Relaxed structures: amorphous Ni50W33B17

A learned potential made each cell by melting and quenching, and DFT then relaxed it at 0 K.

A cell of the glass, with its volume free (B16Ni48W32), relaxed in r2SCAN:
96
Lattice="10.3508 0 0 0 10.3508 0 0 0 10.3508" pbc="T T T"
B 3.464 4.412 0.053
W 5.787 4.724 0.273
W 5.984 7.689 0.309
W 10.291 10.136 0.381
B 1.317 6.343 0.452
Ni 3.746 6.481 0.453
Ni 8.019 6.207 0.607
Ni 7.916 9.208 0.573
Ni 8.773 3.987 0.68
Ni 0.115 2.176 0.994
Ni 2.881 2.838 1.114
Ni 9.946 7.657 1.089
W 3.687 9.09 1.112
B 3.986 1.042 1.151
Ni 8.028 1.334 1.363
B 2.346 5.188 1.49
Ni 5.65 2.074 1.62
Ni 2.066 0.774 1.849
Ni 0.265 5.396 1.924
B 6.555 6.049 2.01
Ni 2.114 7.267 2.018
B 9.163 9.132 2.269
W 6.189 9.987 2.385
W 7.037 3.761 2.462
W 4.292 4.491 2.478
Ni 7.525 7.825 2.569
Ni 9.354 3.283 2.824
W 4.813 7.279 2.763
Ni 1.159 9.229 2.787
Ni 1.402 3.116 2.929
Ni 8.485 5.656 2.868
W 9.975 0.799 2.993
Ni 3.835 1.992 3.203
Ni 2.17 5.385 3.466
Ni 9.981 7.525 3.542
W 3.606 9.692 3.718
W 7.526 1.661 4.046
Ni 6.256 5.526 4.016
B 5.414 0.855 4.13
Ni 1.764 0.998 4.244
Ni 8.414 9.517 4.216
W 10.334 5.01 4.424
Ni 6.187 8.677 4.494
W 2.028 7.595 4.645
Ni 10.155 2.401 4.805
Ni 4.018 5.817 4.786
W 5.489 3.183 4.883
Ni 8.173 4.023 4.878
B 4.26 7.869 4.919
W 8.009 6.889 5.04
W 2.521 3.29 5.111
W 0.452 9.526 5.348
Ni 3.959 1.114 5.475
B 10.277 7.143 5.586
Ni 5.666 7.053 6.163
W 6.793 0.426 6.306
W 1.673 5.49 6.29
Ni 4.803 9.276 6.257
Ni 6.658 4.977 6.393
Ni 9.367 0.901 6.486
Ni 1.652 1.378 6.607
B 4.068 2.811 6.641
Ni 0.185 3.457 6.754
W 8.642 8.719 6.817
Ni 4.161 4.834 6.863
Ni 3.433 7.292 6.851
W 7.917 2.815 7.047
W 9.217 5.704 7.023
W 2.534 9.49 6.973
B 7.177 6.817 7.413
Ni 0.778 7.633 7.408
W 4.414 0.878 7.857
Ni 5.611 3.266 7.868
Ni 0.388 9.911 8.023
Ni 6.317 8.738 8.064
B 0.674 4.728 8.204
B 6.488 1.477 8.307
W 2.637 3.259 8.294
W 0.255 1.876 8.622
Ni 5.176 6.488 8.559
Ni 7.277 5.164 8.702
W 2.491 6.002 8.747
Ni 9.26 3.935 8.823
W 8.286 0.247 8.868
B 4.404 4.627 8.873
Ni 4.07 8.752 8.938
Ni 8.122 7.507 9.042
B 9.818 8.455 9.058
Ni 10.191 6.258 9.382
W 2.489 0.641 9.637
Ni 7.07 2.654 9.804
W 1.626 8.339 9.832
Ni 4.538 2.524 9.894
W 5.695 0.192 10.138
B 8.949 2.103 10.07
W 1.074 4.085 10.315

A cell of the glass, with its volume free (B18Ni52W34), relaxed in r2SCAN:
104
Lattice="10.6243 0 0 0 10.6243 0 0 0 10.6243" pbc="T T T"
W 4.701 0.219 0.205
W 6.403 4.803 0.579
B 1.601 8.578 0.587
W 0.334 1.767 0.684
Ni 2.37 6.633 0.75
W 10.484 7.276 0.944
Ni 4.788 6.853 1.032
W 3.704 4.564 1.138
Ni 3.191 1.926 1.166
B 6.661 0.523 1.422
Ni 8.837 0.535 1.416
Ni 5.944 9.138 1.438
Ni 8.557 5.764 1.484
W 8.39 8.596 1.61
Ni 3.402 8.904 1.591
B 2.695 0.089 1.743
W 5.574 2.621 1.806
W 9.045 3.244 2.094
W 0.452 9.863 2.124
W 1.382 3.557 2.226
W 6.564 6.8 2.668
Ni 0.124 5.553 2.754
Ni 1.595 7.576 2.78
W 4.69 0.273 2.946
B 4.929 8.569 2.975
Ni 1.87 1.162 3.129
Ni 7.465 1.422 3.081
Ni 3.798 7.039 3.106
Ni 3.519 2.895 3.328
Ni 7.152 4.265 3.253
W 10.139 1.429 3.644
Ni 10.047 7.86 3.61
Ni 8.883 9.955 3.627
W 4.945 4.879 3.702
Ni 2.536 9.571 3.671
B 10.329 3.751 3.858
Ni 2.437 5.153 3.914
B 8.081 7.827 3.896
Ni 6.625 9.303 3.941
Ni 8.762 5.847 4.149
Ni 5.65 2.293 4.305
B 1.087 6.621 4.376
Ni 1.533 2.969 4.731
Ni 8.579 3.169 4.774
Ni 4.478 8.887 4.92
W 0.417 9.855 5.046
B 5.56 0.127 5.064
W 3.277 0.957 5.184
Ni 0.306 4.995 5.237
Ni 6.672 6.367 5.262
Ni 4.156 6.559 5.279
Ni 2.213 8.053 5.42
W 7.915 0.816 5.518
B 10.354 3.041 5.616
W 3.779 3.486 5.81
Ni 10.589 7.2 5.909
W 8.607 8.768 5.859
W 6.581 3.799 6.086
Ni 0.765 1.346 6.252
B 5.497 7.634 6.323
Ni 5.537 1.478 6.493
Ni 2.27 5.749 6.549
Ni 6.399 9.443 6.481
W 8.869 5.227 6.639
Ni 4.237 10.097 6.895
W 4.917 5.455 7.237
B 1.455 7.512 7.294
Ni 9.753 10.582 7.301
W 1.026 3.702 7.436
W 9.042 2.512 7.465
B 8.929 7.243 7.47
W 1.707 9.852 7.546
Ni 6.909 7.026 7.649
W 3.033 1.561 7.742
W 3.626 7.825 7.675
B 6.808 2.333 7.878
Ni 7.535 0.42 7.981
B 3.233 3.996 7.98
Ni 10.379 8.391 7.97
Ni 0.314 6.022 8.076
Ni 4.988 3.04 8.294
B 9.664 4.446 8.624
Ni 8.177 8.828 8.583
Ni 5.367 0.732 8.668
Ni 0.656 1.305 8.688
W 7.109 4.554 8.667
Ni 5.732 8.971 8.81
B 3.817 9.983 8.804
Ni 2.724 5.657 9.091
B 10.504 2.998 9.341
Ni 5.16 6.395 9.441
Ni 1.516 7.842 9.377
B 4.39 4.501 9.499
W 8.879 6.43 9.566
Ni 9.097 1.25 9.703
W 2.35 3.061 9.85
Ni 3.806 8.327 10.047
W 10.156 9.627 10.135
W 6.894 2.097 10.189
W 2.103 10.481 10.213
Ni 8.868 3.72 10.339
Ni 7.357 10.135 10.364
Ni 6.917 7.477 10.532
W 0.589 4.852 10.583

A cell of the glass, with its volume free (B16Ni48W32), relaxed in r2SCAN:
96
Lattice="10.3715 0 0 0 10.3715 0 0 0 10.3715" pbc="T T T"
Ni 1.263 8.36 0.261
W 9.501 10.015 0.299
Ni 2.974 1.538 0.353
Ni 9.568 4.731 0.387
Ni 3.949 5.773 0.528
Ni 9.635 7.171 0.533
W 7.307 8.691 0.521
B 7.452 0.65 0.706
Ni 8.725 2.223 0.682
B 1.709 10.202 0.737
Ni 0.634 1.494 1.028
W 1.378 5.768 1.072
W 5.343 10.367 1.211
W 2.877 3.725 1.521
W 7.557 4.319 1.613
B 3.129 0.094 1.667
W 3.323 8.19 1.684
Ni 0.429 3.55 1.984
W 5.68 6.575 2.024
B 9.419 8.513 2.012
Ni 6.74 2.003 2.248
Ni 5.186 4.204 2.353
Ni 8.02 7.076 2.41
Ni 0.79 7.58 2.477
Ni 0.57 9.912 2.501
Ni 4.404 1.921 2.574
Ni 9.699 5.488 2.784
Ni 3.255 5.92 2.924
W 8.207 10.229 2.85
Ni 5.894 8.72 3.063
W 2.008 1.769 3.207
Ni 8.737 2.913 3.178
Ni 3.792 10.073 3.438
B 4.176 7.603 3.768
Ni 7.506 4.969 3.903
Ni 5.987 0.532 4.132
B 7.669 1.672 4.24
Ni 1.159 6.073 4.223
W 9.552 8.238 4.31
W 10.178 1.025 4.43
W 0.239 3.729 4.429
W 3.21 3.874 4.397
Ni 5.218 5.668 4.392
W 2.04 8.484 4.417
B 4.092 1.52 4.527
W 5.875 3.147 4.593
Ni 7.106 7.212 4.633
B 7.138 9.153 4.565
Ni 2.557 0.446 5.349
Ni 9.196 5.74 5.351
Ni 4.551 8.859 5.361
B 1.682 4.873 5.707
W 3.358 6.509 5.799
W 8.257 0.183 5.919
W 8.293 3.077 5.936
Ni 1.669 2.595 6.086
Ni 4.097 2.49 6.344
B 4.749 4.55 6.27
Ni 6.196 1.285 6.397
W 6.84 5.465 6.435
Ni 8.633 7.838 6.53
Ni 6.515 8.953 6.512
W 0.17 9.574 6.484
W 0.731 6.72 6.631
B 1.627 0.866 6.986
Ni 0.062 4.267 7.042
W 2.555 8.933 7.081
Ni 4.349 0.249 7.333
Ni 10.093 1.765 7.261
W 2.694 4.354 7.57
W 6.058 3.225 7.832
Ni 4.696 8.172 7.788
Ni 8.905 6.035 8.059
Ni 7.875 1.377 8.21
Ni 2.845 1.811 8.259
Ni 8.563 9.444 8.346
W 4.807 5.765 8.376
Ni 6.896 7.432 8.369
Ni 0.141 8.068 8.584
B 7 5.284 8.669
W 8.597 3.667 8.751
W 6.159 10.058 8.885
W 0.964 0.217 8.957
Ni 0.636 5.581 9.004
W 2.594 7.051 8.973
B 9.656 1.659 9.329
B 8.679 7.688 9.268
B 4.562 1.382 9.358
W 0.998 3.158 9.516
Ni 4.023 3.399 9.576
W 3.467 9.636 9.643
B 2.554 4.842 9.741
Ni 6.298 2.048 10.164
Ni 5.971 4.451 10.238
Ni 5.103 7.738 10.157
Ni 7.525 6.201 10.367

A cell of the glass, with its volume free (B18Ni52W34), relaxed in r2SCAN:
104
Lattice="10.6203 0 0 0 10.6203 0 0 0 10.6203" pbc="T T T"
W 3.406 6.148 0.148
W 3.014 3.234 0.249
W 1.632 1.02 0.388
W 6.848 5 0.36
W 5.655 2.384 0.45
Ni 9.585 8.475 0.472
B 7.365 0.806 0.695
Ni 3.967 0.564 0.756
Ni 8.219 2.57 0.803
Ni 5.708 7.177 1.218
W 9.559 0.366 1.29
W 3.43 8.476 1.276
W 0.252 3.191 1.444
Ni 1.027 9.396 1.465
W 7.245 9.364 1.46
Ni 4.71 4.463 1.628
Ni 8.063 6.973 1.635
W 10.519 6.177 1.653
Ni 8.533 4.528 2.056
Ni 2.144 4.907 2.069
Ni 5.74 0.693 2.36
W 3.173 2.341 2.699
Ni 6.648 2.946 2.656
Ni 4.046 6.438 2.672
Ni 0.763 1.097 2.81
Ni 1.812 7.416 2.793
Ni 6.543 5.423 2.934
Ni 5.205 8.952 2.972
W 9.925 8.434 3.124
W 3.056 10.283 3.064
B 10.064 4.589 3.224
Ni 8.165 0.027 3.414
W 8.971 2.359 3.391
B 5.786 7.181 3.447
B 0.902 9.915 3.516
Ni 8.773 6.196 3.748
Ni 7.47 8.351 3.717
Ni 4.819 3.878 3.853
W 0.964 3.31 4.064
W 2.865 5.213 4.448
B 7.12 6.634 4.627
Ni 3.688 7.753 4.609
Ni 6.12 10.344 4.636
W 4.821 1.663 4.706
W 0.423 6.103 4.701
Ni 5.24 5.884 4.853
Ni 9.126 4.249 5.049
W 1.896 0.919 5.081
B 3.076 2.99 5.07
Ni 6.82 3.279 5.083
W 1.421 8.604 5.165
W 10.021 10.488 5.21
B 7.871 9.71 5.271
Ni 7.899 1.167 5.524
Ni 3.886 9.998 5.556
W 8.996 7.847 5.811
W 5.969 8.199 5.82
Ni 10.155 2.28 5.906
Ni 4.624 3.914 6.362
Ni 2.386 6.528 6.415
W 7.076 5.408 6.451
W 1.624 3.895 6.583
B 3.64 8.215 6.587
B 0.369 7.2 6.732
Ni 3.283 1.784 6.919
Ni 9.697 5.567 6.93
Ni 4.64 6.379 7.044
B 0.123 9.099 7.014
W 6.037 1.593 7.076
W 8.3 3.226 7.327
Ni 0.781 0.878 7.356
Ni 2.225 9.624 7.391
Ni 9.042 0.819 7.633
B 7.497 7.38 7.603
W 7.293 9.688 7.563
W 4.667 9.98 7.934
B 5.781 7.863 8.077
B 1.231 8.08 8.188
Ni 10.521 3.871 8.313
Ni 1.093 6.038 8.302
W 3.313 4.662 8.452
B 2.549 0.686 8.579
Ni 6.002 3.758 8.566
Ni 3.106 7.493 8.553
W 9.599 7.747 8.557
Ni 7.966 5.571 8.746
Ni 1.806 2.494 8.826
Ni 4.356 1.665 9.067
Ni 7.295 1.646 9.254
Ni 5.41 6.148 9.26
W 0.292 9.978 9.337
B 7.883 3.535 9.544
W 9.956 1.931 9.701
Ni 8.451 10.164 9.74
Ni 2.772 9.695 9.826
B 10.465 6.178 9.881
W 7.235 7.911 9.868
Ni 4.833 8.416 9.899
B 4.836 4.36 10.148
Ni 5.938 10.529 10.12
Ni 1.241 4.859 10.339
Ni 1.29 7.64 10.295
Ni 9.438 4.485 10.392
B 8.888 6.487 10.491

A cell of the glass, with its volume free (B16Ni48W32), relaxed in r2SCAN:
96
Lattice="10.3727 0 0 0 10.3727 0 0 0 10.3727" pbc="T T T"
Ni 7.207 3.284 0.206
W 4.804 2.115 0.514
B 8.72 1.855 0.578
Ni 5.204 4.638 0.592
B 3.625 0.163 0.721
Ni 6.911 8.659 0.952
Ni 2.421 1.815 1.112
W 0.636 6.23 1.14
Ni 6.851 0.92 1.17
Ni 8.46 6.283 1.3
Ni 0.449 8.721 1.339
Ni 9.001 10.143 1.345
B 7.03 4.905 1.496
W 3.358 6.009 1.592
Ni 0.139 1.689 1.707
W 9.149 3.87 1.786
Ni 5.839 6.581 1.79
B 2.146 7.803 1.89
Ni 5.029 9.823 2.153
Ni 3.805 3.714 2.312
W 1.345 3.968 2.28
W 2.375 9.94 2.518
W 6.311 3.149 2.713
B 7.179 9.903 2.661
W 8.934 8.123 2.834
B 1.791 1.798 3.043
W 8.417 1.492 3.085
Ni 3.927 1.52 3.152
Ni 7.502 5.557 3.379
Ni 9.834 5.712 3.396
W 3.826 7.857 3.429
Ni 0.058 10.32 3.411
W 6.466 7.954 3.671
Ni 5.123 5.298 3.786
Ni 2.79 5.425 3.92
W 1.076 7.621 3.851
Ni 6.033 0.783 4.094
B 4.141 10.124 4.099
Ni 0.31 2.455 4.238
Ni 8.685 3.701 4.425
Ni 2.624 3.18 4.51
B 7.108 2.392 4.714
Ni 2.083 0.854 4.774
B 6.72 4.258 4.833
Ni 4.983 3.097 4.932
W 8.07 9.643 4.856
B 6.512 6.148 5.022
Ni 9.25 7.423 5.231
W 0.711 4.894 5.306
B 2.595 6.771 5.359
Ni 5.39 9.286 5.511
Ni 8.807 1.511 5.625
Ni 4.663 6.974 5.65
W 0.283 9.57 5.658
W 2.868 8.991 5.767
Ni 8.186 5.41 5.961
W 4.158 1.014 6.305
Ni 3.203 4.997 6.296
Ni 6.947 7.636 6.345
Ni 5.739 5.055 6.467
Ni 0.909 7.184 6.523
Ni 6.758 2.586 6.602
B 1.949 0.477 6.825
W 1.805 2.72 6.869
W 9.542 3.466 7.028
W 6.975 0.12 7.075
B 9.985 5.718 7.217
Ni 9.014 8.903 7.416
W 4.326 3.186 7.567
W 3.135 7.117 7.683
B 5.454 7.125 7.715
W 10.295 0.892 7.785
Ni 8.461 6.703 7.93
Ni 4.502 9.232 7.87
Ni 1.32 4.908 8.002
Ni 7.249 4.345 8.135
Ni 1.534 9.257 8.06
Ni 4.789 5.36 8.638
Ni 5.875 1.627 8.693
Ni 6.786 8.382 8.721
Ni 8.349 2.257 8.824
W 3.05 0.893 8.929
W 0.504 7.155 8.996
B 10.096 9.355 9.097
B 5.724 3.624 9.295
W 9.394 4.846 9.502
W 8.051 10.332 9.492
W 0.517 2.684 9.738
Ni 2.585 6.025 9.716
W 2.889 3.677 9.762
W 7.004 6.074 9.791
W 4.875 7.485 10.035
Ni 5.299 10.042 9.99
Ni 8.901 8.028 10.11
Ni 0.814 0.194 10.219
W 2.686 8.69 10.288

A cell of the glass, with its volume free (B18Ni52W34), relaxed in r2SCAN:
104
Lattice="10.6171 0 0 0 10.6171 0 0 0 10.6171" pbc="T T T"
W 1.111 3.384 0.057
Ni 5.387 4.271 0.143
Ni 9.574 4.715 0.064
B 8.511 8.695 0.131
W 8.679 0.216 0.579
W 3.001 5.414 0.735
Ni 8.539 6.83 0.737
W 4.011 0.169 0.825
W 1.198 9.545 0.754
W 3.647 2.828 0.941
W 5.728 6.549 1.002
W 0.63 6.749 1.205
Ni 9.592 2.5 1.411
W 6.531 9.079 1.419
Ni 6.188 1.219 1.465
B 6.082 3.159 1.646
Ni 7.616 4.549 1.6
W 3.549 8.123 1.597
W 1.582 1.426 1.81
B 9.402 5.509 2.018
Ni 10.19 0.173 2.474
W 0.687 4.249 2.493
W 9.055 8.593 2.484
B 2.694 9.968 2.543
B 4.04 6.085 2.65
Ni 5.55 4.707 2.806
Ni 3.258 4.23 3.023
Ni 4.124 1.877 3.12
Ni 2.117 6.412 3.127
Ni 7.772 6.523 3.09
Ni 7.68 0.285 3.219
W 0.891 8.65 3.288
W 4.934 10.151 3.27
B 7.035 8.951 3.605
W 7.032 2.737 3.654
Ni 8.825 4.435 3.677
Ni 10.331 6.33 3.716
W 5.559 7.299 3.699
W 9.975 2.125 3.898
W 1.824 0.435 4.231
Ni 1.862 2.802 4.256
B 1.851 4.91 4.41
W 3.274 8.418 4.424
B 8.28 9.54 4.621
Ni 3.738 5.802 4.833
Ni 4.786 3.488 4.87
Ni 10.025 10.514 4.913
Ni 5.632 1.248 4.986
Ni 6.685 5.25 5.009
B 3.562 1.884 5.132
Ni 9.783 8.141 5.104
B 8.485 3.304 5.437
Ni 7.443 7.61 5.395
Ni 6.096 9.548 5.359
Ni 8.148 1.221 5.547
W 10.599 4.131 5.483
W 1.379 6.803 5.656
Ni 1.223 9.355 5.877
Ni 3.762 10.457 5.857
Ni 9.045 6.003 6.043
B 9.686 2.236 6.4
Ni 6.723 3.103 6.375
W 2.508 4.081 6.408
W 4.931 7.38 6.397
Ni 2.095 1.572 6.521
Ni 8.46 9.639 6.549
Ni 4.824 4.881 6.812
Ni 2.884 8.417 7.11
Ni 6.494 0.532 7.178
W 4.494 2.159 7.244
W 10.564 0.235 7.419
B 8.364 7.801 7.377
Ni 10.375 8.138 7.396
B 2.265 10.429 7.355
Ni 0.345 5.527 7.49
W 6.904 6.025 7.456
Ni 6.516 8.761 7.662
W 8.692 3.977 7.844
Ni 2.929 6.139 7.754
W 0.519 2.909 8.036
B 1.355 7.28 8.209
W 4.367 10.197 8.296
B 6.751 2.046 8.383
Ni 8.67 1.343 8.494
Ni 6.011 3.859 8.542
Ni 9.095 6.388 8.649
Ni 1.482 9.315 8.789
Ni 8.698 9.399 8.837
W 3.375 3.913 8.949
Ni 4.954 6.132 9.166
W 2.53 1.153 9.321
Ni 1.148 5.562 9.575
B 10.374 9.873 9.623
Ni 5.088 1.872 9.728
B 9.626 2.835 9.741
Ni 7.097 7.694 9.652
W 6.628 10.516 9.692
Ni 7.327 5.323 9.849
Ni 2.575 7.454 9.868
Ni 10.454 7.844 9.855
Ni 0.103 1.139 10.053
Ni 4.889 8.5 10.067
B 3.053 9.363 10.061
W 7.503 2.785 10.404
